Relaxed point defects in SiZnP2 (Pca21)

Each is one defect in a periodic cell, named by the atoms that it adds and removes. Nearby atoms may have rearranged, and its site needn't be the most stable one. Unless it was free, the lattice is the bulk crystal's, which may come from another functional.

One interstitial P atom (P33Si16Zn16, charge -1), loosely relaxed in r2SCAN:
65
Lattice="6.4582 -7.591 0 -6.4582 -7.591 0 0 0 -12.3517" pbc="T T T"
Zn -0.584 -12.357 -12.341
Zn 2.678 -10.432 -12.272
Si 2.604 -6.639 -12.333
Zn -0.579 -4.685 -12.342
P -0.023 -0.353 -10.32
P 4.407 -8.715 -10.227
P -0.686 -8.586 -10.089
P -3.747 -6.576 -10.103
P 2.342 -6.516 -10.075
P -0.694 -12.349 -9.979
P -3.733 -10.522 -10.015
P -0.603 -4.571 -9.982
P 2.411 -10.699 -9.918
Si 1.408 -12.544 -9.26
Si -1.635 -10.443 -9.278
Zn 1.527 -8.608 -9.251
Si 1.482 -4.654 -9.267
Zn -4.618 -8.579 -9.181
Zn -1.569 -6.578 -9.249
Si -1.954 -2.979 -9.16
Zn 4.527 -6.567 -9.141
P 1.559 -12.474 -7.007
P -1.613 -10.4 -7.02
P 1.591 -4.799 -7.012
P -4.74 -8.523 -6.864
P 1.68 -8.508 -6.892
P -1.528 -6.702 -6.895
P 4.903 -6.747 -6.852
P -1.685 -2.852 -6.942
Si 0.588 -14.284 -6.155
Zn 0.579 -10.488 -6.173
Si -2.586 -8.563 -6.177
Si 0.611 -6.655 -6.178
Zn 3.786 -4.749 -6.181
Zn 0.539 -2.879 -6.17
Si 3.807 -8.586 -6.146
Zn -2.713 -4.797 -6.125
P 0.617 -14.192 -3.892
P -2.531 -8.605 -3.92
P 3.864 -8.627 -3.884
P 0.673 -6.59 -3.906
P 0.55 -10.535 -3.803
P -2.699 -4.696 -3.769
P 3.753 -4.668 -3.82
P 0.531 -2.915 -3.81
Zn -4.756 -8.552 -3.165
Si -1.569 -10.454 -3.078
Zn 1.649 -8.575 -3.057
Zn -1.542 -6.634 -3.073
Zn 4.839 -6.635 -3.087
Si 1.642 -4.736 -3.074
Si 1.639 -12.368 -3.048
Si -1.579 -2.859 -3.037
P -4.828 -8.477 -0.858
P 1.628 -12.4 -0.801
P -1.581 -10.38 -0.826
P 4.735 -6.671 -0.754
P 1.617 -4.794 -0.826
P -1.589 -2.718 -0.787
P 1.54 -8.493 -0.703
P -1.651 -6.669 -0.726
Zn -3.787 -10.428 -0.027
Si -0.602 -8.526 0.001
Si -3.798 -6.659 -0.027
Si -0.471 -0.831 -0.041

One interstitial P atom (P33Si16Zn16, charge -3), loosely relaxed in r2SCAN:
65
Lattice="6.4582 -7.591 0 -6.4582 -7.591 0 0 0 -12.3517" pbc="T T T"
Zn -0.606 -12.341 -12.295
Si -0.568 -0.741 -12.209
Si -3.894 -6.697 -12.139
P 0.657 -14.272 -10.915
P -0.521 -8.632 -10.113
P 2.524 -6.581 -10.128
P 2.6 -10.732 -10.019
P -3.845 -10.374 -9.994
P -0.463 -4.664 -10.017
P -0.84 -1.139 -9.981
P -0.74 -12.119 -9.907
P -3.277 -6.6 -9.922
Si 1.476 -12.666 -9.456
Si -1.766 -10.285 -9.264
Zn 1.689 -8.676 -9.319
Zn -4.907 -8.358 -9.346
Zn 4.738 -6.609 -9.288
Si 1.621 -4.684 -9.301
Si -1.789 -3.009 -9.264
Zn -1.181 -6.645 -9.142
P 1.563 -12.472 -7.129
P -1.656 -10.317 -7.021
P 1.613 -4.799 -7.033
P -1.669 -2.857 -7.013
P -4.779 -8.47 -6.937
P 1.709 -8.51 -6.934
P -1.462 -6.695 -6.853
P 4.899 -6.716 -6.904
Zn 0.569 -10.498 -6.258
Si 0.581 -14.243 -6.188
Si 3.836 -8.582 -6.201
Si -2.634 -8.508 -6.167
Si 0.657 -6.656 -6.162
Zn -2.722 -4.785 -6.211
Zn 3.804 -4.719 -6.215
Zn 0.549 -2.851 -6.225
P 0.631 -14.149 -3.919
P 0.523 -10.498 -3.871
P -2.604 -8.559 -3.901
P 3.866 -8.612 -3.932
P 0.673 -6.566 -3.891
P -2.704 -4.666 -3.846
P 3.758 -4.635 -3.841
P 0.511 -2.904 -3.846
Si 1.65 -12.307 -3.077
Si -1.59 -10.399 -3.094
Zn 1.648 -8.564 -3.077
Zn -4.839 -8.541 -3.073
Zn -1.569 -6.601 -3.063
Zn 4.848 -6.62 -3.122
Si 1.648 -4.707 -3.085
Si -1.599 -2.847 -3.055
P 1.6 -12.427 -0.859
P -1.596 -10.344 -0.848
P -4.908 -8.512 -0.753
P 4.668 -6.647 -0.79
P 1.598 -4.773 -0.84
P -1.59 -2.684 -0.815
P 1.522 -8.505 -0.728
P -1.725 -6.655 -0.729
Si 2.571 -6.634 -0.051
Zn 2.666 -10.492 -0.031
Zn -3.793 -10.424 -0.013
Si -0.623 -8.478 -0.031
Zn -0.617 -4.697 -0.038

One interstitial P atom (P33Si16Zn16, charge +2, atomic moments summing to 0.6 μB), loosely relaxed in r2SCAN:
65
Lattice="6.4582 -7.591 0 -6.4582 -7.591 0 0 0 -12.3517" pbc="T T T"
Zn 2.641 -10.475 -12.331
P -0.347 -11.851 -10.213
P 2.415 -6.612 -10.181
Zn 4.549 -5.919 -10.181
P -0.636 -8.51 -10.103
P -3.856 -6.608 -10.114
P -0.557 -1.244 -10.054
P -3.725 -10.565 -10.023
P 2.699 -10.553 -9.966
P -0.538 -4.681 -10.022
Si -1.634 -10.318 -9.254
Zn -1.652 -6.597 -9.251
Si 1.549 -4.75 -9.261
Si 1.605 -12.398 -9.236
Zn -4.709 -8.609 -9.217
Zn 1.582 -8.624 -9.247
Si -1.692 -2.968 -9.181
P -0.448 -14.651 -8.775
P 1.595 -12.459 -6.987
P -1.585 -10.426 -7.02
P 1.629 -4.864 -7.024
P -1.599 -2.901 -6.958
P -4.7 -8.569 -6.864
P 1.701 -8.545 -6.914
P -1.516 -6.755 -6.911
P 4.992 -6.853 -6.842
Zn 0.595 -10.497 -6.168
Si 3.812 -8.686 -6.158
Si -2.571 -8.601 -6.158
Si 0.62 -6.701 -6.191
Zn -2.665 -4.84 -6.157
Zn 3.819 -4.785 -6.236
Zn 0.611 -2.92 -6.161
Si 0.697 -14.323 -6.091
P -2.584 -8.635 -3.906
P 3.878 -8.634 -3.897
P 0.64 -6.626 -3.93
P 3.771 -4.733 -3.855
P 0.667 -14.212 -3.848
P 0.539 -10.539 -3.823
P -2.683 -4.717 -3.809
P 0.536 -2.939 -3.817
Si 1.663 -12.351 -3.092
Si -1.589 -10.476 -3.132
Zn -4.801 -8.606 -3.072
Zn 1.643 -8.59 -3.117
Zn -1.572 -6.672 -3.1
Zn 4.888 -6.659 -3.084
Si 1.635 -4.78 -3.138
Si -1.583 -2.888 -3.086
P 1.631 -12.418 -0.851
P -1.668 -10.378 -0.887
P 1.583 -4.819 -0.892
P 1.485 -8.565 -0.766
P -1.72 -6.719 -0.755
P -1.635 -2.814 -0.823
P -4.955 -8.513 -0.713
P 4.693 -6.712 -0.675
Zn -0.58 -12.298 -0.191
Si 2.485 -6.689 -0.092
Zn -3.834 -10.481 -0.031
Si -0.645 -8.555 -0.036
Si -3.85 -6.673 -0.03
Zn -0.601 -4.774 -0.041
Si -0.637 -0.958 -0.032

One interstitial P atom (P33Si16Zn16, charge -2, atomic moments summing to 0.5 μB), loosely relaxed in r2SCAN:
65
Lattice="6.4582 -7.591 0 -6.4582 -7.591 0 0 0 -12.3517" pbc="T T T"
Zn -0.595 -12.29 -12.309
Si -3.887 -6.647 -12.213
Si -0.551 -0.806 -12.231
P 0.701 -14.212 -10.867
P -0.541 -8.652 -10.126
P 2.52 -6.597 -10.116
P 2.611 -10.703 -10.03
P -3.864 -10.412 -10.011
P -3.363 -6.627 -9.967
P -0.495 -4.686 -10.015
P -0.812 -1.116 -9.989
P -0.741 -12.118 -9.907
Si 1.47 -12.598 -9.429
Si -1.785 -10.301 -9.265
Zn 1.66 -8.677 -9.308
Zn -4.927 -8.44 -9.302
Zn 4.732 -6.603 -9.27
Si 1.596 -4.712 -9.294
Si -1.778 -2.999 -9.259
Zn -1.231 -6.692 -9.154
P 1.564 -12.461 -7.116
P -1.665 -10.333 -7.022
P 1.604 -4.806 -7.032
P -1.663 -2.852 -7.009
P -4.778 -8.473 -6.924
P 1.707 -8.509 -6.931
P -1.481 -6.701 -6.86
P 4.898 -6.715 -6.896
Zn 0.562 -10.49 -6.255
Si 0.582 -14.24 -6.186
Si 3.836 -8.578 -6.19
Si -2.633 -8.52 -6.165
Si 0.647 -6.66 -6.165
Zn -2.719 -4.782 -6.208
Zn 3.791 -4.731 -6.2
Zn 0.552 -2.856 -6.218
P 0.633 -14.145 -3.919
P 0.53 -10.491 -3.872
P -2.6 -8.567 -3.903
P 3.878 -8.6 -3.918
P 0.664 -6.572 -3.899
P -2.696 -4.664 -3.843
P 3.759 -4.645 -3.829
P 0.527 -2.903 -3.843
Si 1.655 -12.301 -3.096
Si -1.585 -10.407 -3.104
Zn 1.654 -8.559 -3.082
Zn -4.833 -8.536 -3.085
Zn -1.567 -6.605 -3.072
Zn 4.867 -6.613 -3.087
Si 1.645 -4.719 -3.087
Si -1.586 -2.843 -3.066
P 1.61 -12.386 -0.871
P -1.599 -10.338 -0.856
P -4.905 -8.494 -0.756
P 1.614 -4.78 -0.841
P -1.582 -2.702 -0.821
P 1.526 -8.487 -0.733
P -1.717 -6.652 -0.743
P 4.722 -6.654 -0.744
Zn 2.675 -10.456 -0.037
Zn -3.796 -10.42 -0.03
Si -0.622 -8.477 -0.039
Si 2.595 -6.634 -0.036
Zn -0.6 -4.705 -0.039

One interstitial Zn atom (P32Si16Zn17, charge +2), relaxed in r2SCAN:
65
Lattice="6.4582 -7.591 0 -6.4582 -7.591 0 0 0 -12.3517" pbc="T T T"
P -0.593 -8.614 -10.097
P -3.866 -6.562 -10.105
P 2.608 -6.589 -10.113
P -0.608 -0.941 -10.118
P -0.518 -12.265 -9.991
P -3.724 -10.47 -10.008
P 2.691 -10.489 -10.019
P -0.503 -4.623 -10.019
Si 1.6 -12.324 -9.274
Si -1.614 -10.44 -9.274
Zn -4.855 -8.537 -9.29
Zn 1.61 -8.541 -9.261
Zn -1.668 -6.714 -9.321
Zn 4.812 -6.604 -9.266
Si 1.681 -4.73 -9.332
Si -1.658 -2.735 -9.342
Zn -0.653 -4.765 -7.658
P -1.636 -2.698 -7.052
P 1.606 -12.404 -7.024
P -1.616 -10.387 -7.016
P 1.632 -4.842 -7.023
P -4.77 -8.472 -6.938
P 1.723 -8.54 -6.906
P -1.5 -6.807 -6.871
P 4.917 -6.692 -6.911
Si 0.603 -14.234 -6.173
Zn 0.577 -10.474 -6.158
Si -2.678 -8.616 -6.143
Si 3.822 -8.49 -6.114
Si 0.664 -6.748 -6.125
Zn -2.734 -4.743 -6.102
Zn 3.878 -4.732 -6.109
Zn 0.6 -2.787 -6.136
P 0.636 -14.172 -3.912
P -2.613 -8.615 -3.894
P 3.865 -8.59 -3.872
P 0.638 -6.595 -3.879
P 0.527 -10.507 -3.814
P -2.696 -4.685 -3.784
P 3.757 -4.684 -3.785
P 0.527 -2.916 -3.805
Si 1.628 -12.334 -3.083
Si -1.59 -10.445 -3.077
Zn 1.638 -8.571 -3.073
Zn -4.835 -8.545 -3.079
Zn -1.594 -6.65 -3.087
Zn 4.888 -6.623 -3.072
Si 1.636 -4.745 -3.079
Si -1.593 -2.848 -3.083
P 1.619 -12.393 -0.837
P -1.6 -10.395 -0.831
P 1.622 -4.796 -0.825
P -1.613 -2.787 -0.832
P -4.93 -8.491 -0.735
P 1.531 -8.49 -0.734
P -1.714 -6.729 -0.733
P 4.763 -6.685 -0.733
Zn -0.601 -4.781 -0.123
Zn -0.565 -12.337 0
Zn -3.791 -10.433 -0.022
Zn 2.65 -10.444 -0.028
Si -0.603 -8.553 -0.018
Si 2.621 -6.651 -0.035
Si -3.854 -6.647 -0.028
Si -0.609 -0.932 -0.036

One interstitial Si atom (P32Si17Zn16, charge +4), relaxed in r2SCAN:
65
Lattice="6.4582 -7.591 0 -6.4582 -7.591 0 0 0 -12.3517" pbc="T T T"
P -0.572 -8.645 -10.115
P -3.893 -6.552 -10.125
P 2.606 -6.598 -10.113
P -0.602 -0.928 -10.135
P -0.524 -12.268 -9.998
P 2.673 -10.481 -10.033
P -3.728 -10.45 -10.024
P -0.526 -4.626 -9.899
Zn -1.726 -6.813 -9.38
Si 1.722 -4.723 -9.365
Si -1.688 -2.686 -9.379
Si 1.591 -12.315 -9.286
Si -1.617 -10.448 -9.295
Zn -4.863 -8.527 -9.31
Zn 1.612 -8.537 -9.255
Zn 4.811 -6.601 -9.285
Si -0.657 -4.773 -7.652
P -1.569 -2.724 -7.095
P 1.597 -12.399 -7.039
P -1.614 -10.358 -7.034
P -4.772 -8.43 -6.964
P 1.515 -4.842 -7.038
P 1.745 -8.571 -6.905
P -1.422 -6.785 -6.908
P 4.894 -6.714 -6.929
Si 0.587 -14.214 -6.159
Zn 0.575 -10.482 -6.133
Si -2.712 -8.615 -6.126
Si 3.824 -8.499 -6.062
Si 0.714 -6.797 -6.066
Zn -2.781 -4.736 -6.069
Zn 3.937 -4.707 -6.084
Zn 0.65 -2.71 -6.072
P 0.63 -14.171 -3.909
P -2.612 -8.609 -3.894
P 0.531 -10.504 -3.806
P 3.878 -8.594 -3.841
P 0.644 -6.606 -3.842
P -2.69 -4.688 -3.773
P 3.75 -4.682 -3.783
P 0.531 -2.912 -3.777
Si 1.62 -12.335 -3.082
Si -1.586 -10.445 -3.077
Zn 1.651 -8.587 -3.062
Zn -4.832 -8.53 -3.074
Zn -1.593 -6.653 -3.076
Zn 4.892 -6.612 -3.066
Si 1.637 -4.746 -3.063
Si -1.589 -2.857 -3.062
P 1.62 -12.391 -0.841
P -1.605 -10.402 -0.835
P 1.633 -4.8 -0.807
P -1.616 -2.787 -0.813
P -4.932 -8.49 -0.738
P 1.535 -8.494 -0.733
P -1.716 -6.744 -0.724
P 4.763 -6.68 -0.736
Zn -0.604 -4.8 -0.206
Si -0.608 -0.923 -0.051
Zn -0.564 -12.338 -0.013
Zn -3.794 -10.424 -0.045
Zn 2.643 -10.447 -0.043
Si -0.597 -8.568 -0.034
Si 2.628 -6.662 -0.038
Si -3.861 -6.647 -0.045

One interstitial Si atom (P32Si17Zn16, charge +2), loosely relaxed in r2SCAN:
65
Lattice="6.4582 -7.591 0 -6.4582 -7.591 0 0 0 -12.3517" pbc="T T T"
Zn 2.658 -10.436 -12.343
Si 0.335 -14.203 -11.033
P -0.642 -8.62 -10.111
P -3.868 -6.559 -10.107
P 2.556 -6.57 -10.093
P -0.67 -1.051 -10.122
P -0.508 -12.254 -9.986
P -3.777 -10.53 -10.017
P 2.709 -10.458 -9.985
P -0.541 -4.68 -10.009
Si 1.638 -12.264 -9.204
Si -1.697 -10.397 -9.241
Zn -4.863 -8.615 -9.219
Zn 1.567 -8.53 -9.237
Zn -1.556 -6.655 -9.209
Zn 4.709 -6.667 -9.192
Si 1.566 -4.747 -9.241
Si -1.659 -2.903 -9.196
P 1.609 -12.379 -6.977
P -1.621 -10.392 -7.005
P 1.606 -4.798 -7.001
P -1.62 -2.799 -6.97
P -4.758 -8.488 -6.897
P 1.699 -8.482 -6.9
P -1.521 -6.697 -6.885
P 4.929 -6.697 -6.882
Si 0.616 -14.239 -6.183
Zn 0.571 -10.422 -6.167
Si -2.61 -8.54 -6.188
Si 3.834 -8.542 -6.166
Si 0.623 -6.645 -6.172
Zn -2.657 -4.757 -6.165
Zn 3.79 -4.746 -6.168
Zn 0.58 -2.855 -6.163
P 0.644 -14.17 -3.915
P -2.58 -8.589 -3.926
P 3.875 -8.594 -3.896
P 0.661 -6.582 -3.909
P 0.54 -10.484 -3.811
P -2.693 -4.692 -3.821
P 3.764 -4.677 -3.812
P 0.54 -2.906 -3.808
Si 1.643 -12.322 -3.125
Si -1.59 -10.431 -3.126
Zn -4.798 -8.545 -3.125
Zn 1.658 -8.543 -3.079
Zn -1.553 -6.628 -3.126
Zn 4.888 -6.617 -3.102
Si 1.644 -4.738 -3.095
Si -1.592 -2.861 -3.119
P 1.647 -12.384 -0.86
P -1.644 -10.322 -0.873
P -1.636 -2.835 -0.871
P -1.651 -6.684 -0.766
P 1.616 -4.799 -0.844
P -4.919 -8.508 -0.746
P 1.539 -8.494 -0.722
P 4.745 -6.697 -0.715
Zn -0.596 -12.217 -0.127
Si -3.778 -6.645 -0.085
Si -0.635 -1.005 -0.083
Zn -3.811 -10.46 -0.018
Si -0.599 -8.527 -0.029
Si 2.592 -6.638 -0.009
Zn -0.56 -4.735 -0.013

One interstitial Si atom (P32Si17Zn16, charge +3, atomic moments summing to 0.5 μB), relaxed in r2SCAN:
65
Lattice="6.4582 -7.591 0 -6.4582 -7.591 0 0 0 -12.3517" pbc="T T T"
P -0.591 -8.625 -10.108
P -3.895 -6.559 -10.11
P 2.612 -6.6 -10.116
P -0.614 -0.952 -10.12
P -0.532 -12.272 -9.999
P -3.721 -10.452 -10.024
P 2.663 -10.483 -10.025
P -0.513 -4.63 -9.973
Zn -1.709 -6.759 -9.359
Si 1.724 -4.725 -9.363
Si -1.698 -2.724 -9.353
Si 1.581 -12.32 -9.277
Si -1.613 -10.443 -9.285
Zn -4.869 -8.536 -9.293
Zn 1.599 -8.533 -9.253
Zn 4.815 -6.611 -9.269
Si -0.591 -4.767 -7.683
P -1.622 -2.767 -7.056
P 1.582 -12.397 -7.029
P -1.615 -10.372 -7.031
P 1.606 -4.836 -7.028
P 1.73 -8.547 -6.903
P -4.768 -8.445 -6.946
P -1.481 -6.732 -6.881
P 4.916 -6.697 -6.916
Si 0.592 -14.222 -6.163
Zn 0.566 -10.466 -6.147
Si -2.683 -8.617 -6.141
Si 3.833 -8.49 -6.102
Si 0.684 -6.762 -6.087
Zn -2.786 -4.725 -6.076
Zn 3.923 -4.718 -6.098
Zn 0.637 -2.741 -6.088
P 0.635 -14.173 -3.91
P -2.607 -8.615 -3.901
P 3.874 -8.595 -3.866
P 0.642 -6.604 -3.855
P 0.534 -10.505 -3.813
P -2.697 -4.688 -3.772
P 3.759 -4.686 -3.785
P 0.534 -2.915 -3.779
Si 1.623 -12.336 -3.082
Si -1.581 -10.446 -3.082
Zn 1.651 -8.582 -3.069
Zn -4.827 -8.536 -3.077
Zn -1.595 -6.653 -3.079
Zn 4.893 -6.625 -3.071
Si 1.642 -4.75 -3.07
Si -1.592 -2.856 -3.071
P 1.614 -12.394 -0.839
P -1.599 -10.397 -0.837
P 1.629 -4.799 -0.816
P -1.615 -2.79 -0.819
P -4.931 -8.491 -0.735
P 1.535 -8.495 -0.734
P -1.72 -6.735 -0.725
P 4.763 -6.688 -0.737
Zn -0.597 -4.79 -0.163
Zn -0.568 -12.341 -0.008
Zn -3.787 -10.427 -0.043
Zn 2.643 -10.45 -0.035
Si -0.599 -8.558 -0.029
Si 2.625 -6.659 -0.04
Si -3.863 -6.646 -0.032
Si -0.61 -0.931 -0.04

One interstitial Si atom (P32Si17Zn16, charge +1, atomic moments summing to 0.4 μB), loosely relaxed in r2SCAN:
65
Lattice="6.4582 -7.591 0 -6.4582 -7.591 0 0 0 -12.3517" pbc="T T T"
Zn 2.68 -10.432 -12.345
Si 0.336 -14.238 -11.046
P -0.644 -8.63 -10.098
P -3.845 -6.565 -10.105
P 2.551 -6.577 -10.098
P -0.663 -1.065 -10.117
P -0.519 -12.257 -10.035
P -3.771 -10.524 -10.002
P 2.706 -10.479 -9.984
P -0.545 -4.689 -9.991
Si 1.569 -4.746 -9.251
Si 1.613 -12.284 -9.246
Si -1.687 -10.412 -9.214
Zn -4.876 -8.608 -9.232
Zn 1.567 -8.545 -9.248
Zn -1.567 -6.665 -9.223
Zn 4.726 -6.663 -9.23
Si -1.671 -2.916 -9.179
P 1.604 -12.377 -7.002
P -1.636 -10.369 -6.982
P 1.601 -4.796 -7.006
P -1.636 -2.811 -6.953
P -4.766 -8.478 -6.899
P 1.691 -8.483 -6.904
P -1.527 -6.694 -6.891
P 4.921 -6.698 -6.902
Si 0.607 -14.227 -6.193
Zn 0.565 -10.428 -6.17
Si -2.621 -8.526 -6.173
Si 3.829 -8.544 -6.173
Si 0.615 -6.643 -6.174
Zn -2.668 -4.759 -6.16
Zn 3.789 -4.743 -6.172
Zn 0.572 -2.852 -6.17
P 0.643 -14.165 -3.922
P -2.58 -8.58 -3.914
P 3.878 -8.598 -3.905
P 0.658 -6.578 -3.908
P 0.544 -10.485 -3.815
P -2.687 -4.692 -3.82
P 3.763 -4.67 -3.812
P 0.54 -2.908 -3.815
Si 1.654 -12.321 -3.122
Si -1.587 -10.424 -3.121
Zn -4.803 -8.546 -3.123
Zn 1.659 -8.543 -3.078
Zn -1.552 -6.626 -3.095
Zn 4.884 -6.618 -3.103
Si 1.644 -4.735 -3.087
Si -1.588 -2.861 -3.108
P 1.649 -12.372 -0.87
P -1.628 -10.326 -0.872
P -1.61 -2.802 -0.864
P -4.899 -8.519 -0.764
P 1.618 -4.791 -0.835
P 1.536 -8.495 -0.721
P -1.653 -6.674 -0.742
P 4.745 -6.701 -0.728
Zn -0.59 -12.241 -0.131
Si -3.795 -6.643 -0.077
Zn -3.793 -10.456 -0.003
Si -0.6 -8.525 -0.015
Si 2.596 -6.638 -0.016
Zn -0.566 -4.719 0.001
Si -0.589 -0.97 -0.032

P in place of one Zn atom (P33Si16Zn15, charge +3), relaxed in r2SCAN:
64
Lattice="6.4582 -7.591 0 -6.4582 -7.591 0 0 0 -12.3517" pbc="T T T"
P 2.559 -6.627 -10.067
P -3.821 -6.53 -10.105
P -0.606 -0.987 -10.098
P -0.553 -12.295 -10.005
P -3.708 -10.519 -10.024
P 2.656 -10.44 -9.985
P -0.556 -8.583 -10.042
P -0.55 -4.633 -10.026
P 1.585 -8.539 -9.261
Si 1.532 -12.367 -9.209
Si -1.616 -10.499 -9.195
Zn -4.846 -8.543 -9.245
Zn 4.835 -6.67 -9.227
Zn -1.617 -6.565 -9.231
Si 1.542 -4.689 -9.212
Si -1.597 -2.787 -9.233
P 1.606 -12.398 -6.983
P -1.637 -10.383 -6.972
P 1.677 -8.491 -6.98
P 1.607 -4.772 -6.989
P -1.612 -2.806 -7.004
P -4.759 -8.479 -6.902
P -1.562 -6.69 -6.91
P 4.927 -6.673 -6.899
Si 0.609 -14.246 -6.154
Zn 0.537 -10.492 -6.171
Si -2.63 -8.535 -6.155
Si 3.908 -8.541 -6.209
Si 0.555 -6.585 -6.211
Zn -2.666 -4.744 -6.155
Zn 3.793 -4.747 -6.143
Zn 0.581 -2.821 -6.144
P 0.622 -14.18 -3.89
P -2.604 -8.598 -3.894
P 3.847 -8.606 -3.941
P 0.646 -6.592 -3.946
P 0.539 -10.504 -3.824
P -2.692 -4.708 -3.806
P 3.765 -4.677 -3.801
P 0.527 -2.91 -3.797
Si 1.643 -12.341 -3.096
Si -1.588 -10.432 -3.101
Zn 1.635 -8.558 -3.137
Zn -4.823 -8.55 -3.077
Zn -1.568 -6.655 -3.085
Zn 4.852 -6.636 -3.092
Si 1.646 -4.745 -3.101
Si -1.606 -2.866 -3.109
P 1.622 -12.392 -0.834
P -1.588 -10.389 -0.834
P 1.54 -8.507 -0.771
P 1.625 -4.81 -0.835
P -1.61 -2.79 -0.844
P -4.925 -8.491 -0.723
P -1.683 -6.694 -0.706
P 4.758 -6.701 -0.716
Zn 2.656 -10.433 -0.058
Si -0.577 -8.536 -0.068
Si 2.609 -6.68 -0.075
Zn -0.565 -12.341 -0.03
Zn -3.786 -10.441 -0.047
Si -3.842 -6.646 -0.033
Zn -0.564 -4.733 -0.044
Si -0.607 -0.953 -0.023

P in place of one Zn atom (P33Si16Zn15, charge +1), loosely relaxed in r2SCAN:
64
Lattice="6.4582 -7.591 0 -6.4582 -7.591 0 0 0 -12.3517" pbc="T T T"
Zn 2.626 -10.4 -12.345
P -0.979 -8.575 -10.257
P -3.908 -6.498 -10.103
P -0.612 -0.986 -10.085
P -0.569 -12.242 -10.007
P -3.812 -10.571 -10.016
P 2.609 -6.656 -10.031
P -0.584 -4.68 -9.991
P 2.721 -10.389 -9.926
Si -1.704 -10.436 -9.31
Zn -4.848 -8.542 -9.262
Zn -1.716 -6.605 -9.258
Si 1.53 -12.287 -9.243
Zn 4.862 -6.636 -9.232
Si 1.524 -4.771 -9.225
Si -1.581 -2.807 -9.222
P 1.596 -8.543 -9.137
P -1.584 -10.364 -7.053
P 1.663 -12.384 -7.006
P 1.646 -4.797 -6.994
P -1.55 -2.79 -6.98
P -4.72 -8.479 -6.907
P 1.863 -8.48 -6.876
P -1.49 -6.705 -6.922
P 4.997 -6.679 -6.89
Si 0.668 -14.227 -6.167
Zn 0.609 -10.447 -6.215
Si -2.581 -8.544 -6.194
Si 0.642 -6.632 -6.199
Zn -2.598 -4.74 -6.175
Zn 3.854 -4.732 -6.19
Si 3.989 -8.529 -6.121
Zn 0.638 -2.843 -6.139
P 0.666 -14.175 -3.895
P 0.545 -10.499 -3.853
P -2.58 -8.611 -3.934
P 3.9 -8.607 -3.866
P 0.656 -6.614 -3.932
P -2.692 -4.672 -3.822
P 3.765 -4.7 -3.836
P 0.552 -2.924 -3.778
Si 1.65 -12.32 -3.091
Si -1.588 -10.458 -3.138
Zn -4.787 -8.555 -3.074
Zn 1.658 -8.57 -3.084
Zn -1.583 -6.633 -3.134
Zn 4.897 -6.621 -3.072
Si 1.653 -4.773 -3.087
Si -1.576 -2.867 -3.064
P -1.659 -10.41 -0.902
P 1.594 -12.366 -0.827
P -1.736 -6.665 -0.788
P 1.6 -4.848 -0.821
P -1.624 -2.798 -0.804
P -4.936 -8.482 -0.719
P 1.449 -8.514 -0.732
P 4.73 -6.709 -0.706
Si -0.744 -8.544 -0.083
Zn -0.607 -12.325 -0.023
Zn -3.832 -10.466 -0.033
Si 2.576 -6.719 -0.019
Si -3.861 -6.621 -0.027
Zn -0.593 -4.754 -0.006
Si -0.617 -0.95 -0.007

P in place of one Zn atom (P33Si16Zn15, charge +2, atomic moments summing to 0.5 μB), loosely relaxed in r2SCAN:
64
Lattice="6.4582 -7.591 0 -6.4582 -7.591 0 0 0 -12.3517" pbc="T T T"
P -0.767 -8.581 -10.166
P -3.863 -6.516 -10.104
P -0.607 -0.988 -10.086
P -0.553 -12.266 -10.007
P -3.759 -10.544 -10.023
P 2.697 -10.413 -9.959
P 2.594 -6.643 -10.045
P -0.561 -4.657 -10.007
Si -1.66 -10.466 -9.258
Zn -4.846 -8.541 -9.251
Si 1.54 -12.322 -9.225
P 1.598 -8.54 -9.195
Zn -1.663 -6.588 -9.246
Zn 4.86 -6.649 -9.225
Si 1.539 -4.732 -9.22
Si -1.588 -2.8 -9.226
P 1.638 -12.389 -6.993
P -1.607 -10.372 -7.017
P 1.627 -4.782 -6.993
P -1.582 -2.793 -6.99
P -4.738 -8.479 -6.903
P 1.781 -8.483 -6.916
P -1.52 -6.697 -6.915
P 4.966 -6.674 -6.891
Si 0.641 -14.235 -6.159
Zn 0.574 -10.467 -6.198
Si -2.603 -8.539 -6.177
Si 3.949 -8.531 -6.157
Si 0.604 -6.609 -6.202
Zn -2.627 -4.741 -6.167
Zn 3.825 -4.735 -6.168
Zn 0.608 -2.829 -6.14
P 0.643 -14.177 -3.891
P -2.597 -8.607 -3.916
P 3.878 -8.605 -3.897
P 0.648 -6.603 -3.935
P 0.535 -10.506 -3.842
P -2.691 -4.69 -3.816
P 3.764 -4.693 -3.822
P 0.535 -2.918 -3.787
Si 1.647 -12.329 -3.095
Si -1.595 -10.447 -3.12
Zn -4.809 -8.554 -3.076
Zn 1.645 -8.569 -3.121
Zn -1.581 -6.647 -3.113
Zn 4.875 -6.627 -3.074
Si 1.648 -4.758 -3.097
Si -1.593 -2.868 -3.08
P -1.63 -10.403 -0.87
P 1.603 -12.377 -0.832
P 1.488 -8.505 -0.756
P -1.718 -6.68 -0.75
P 1.606 -4.831 -0.832
P -1.621 -2.793 -0.819
P -4.933 -8.49 -0.722
P 4.739 -6.711 -0.705
Si -0.667 -8.543 -0.084
Zn -0.591 -12.337 -0.026
Zn -3.816 -10.46 -0.043
Zn 2.632 -10.411 -0.03
Si 2.587 -6.696 -0.043
Si -3.859 -6.633 -0.032
Zn -0.582 -4.745 -0.023
Si -0.612 -0.954 -0.01
